Relaxed structures: Pd2Sn with Ni on 8 of 16 Pd sites and Bi on 4 of 8 Sn sites

The cell and atoms relaxed within their starting symmetry. The learned potential PET-MAD chose the sites of any additives.

The crystal (Bi2Ni4Pd4Sn2), relaxed in r2SCAN:
{"group": "P2_1/m", "cell": {"a": 5.683, "b": 4.358, "c": 7.79, "beta": 91.21}, "sites": [["Bi", "2e", 0.2218, 0.75, 0.077], ["Ni", "2e", 0.2676, 0.75, 0.4098], ["Ni", "2e", 0.3032, 0.25, 0.9029], ["Pd", "2e", 0.0144, 0.75, 0.708], ["Pd", "2e", 0.489, 0.25, 0.2544], ["Sn", "2e", 0.2629, 0.25, 0.5801]]}
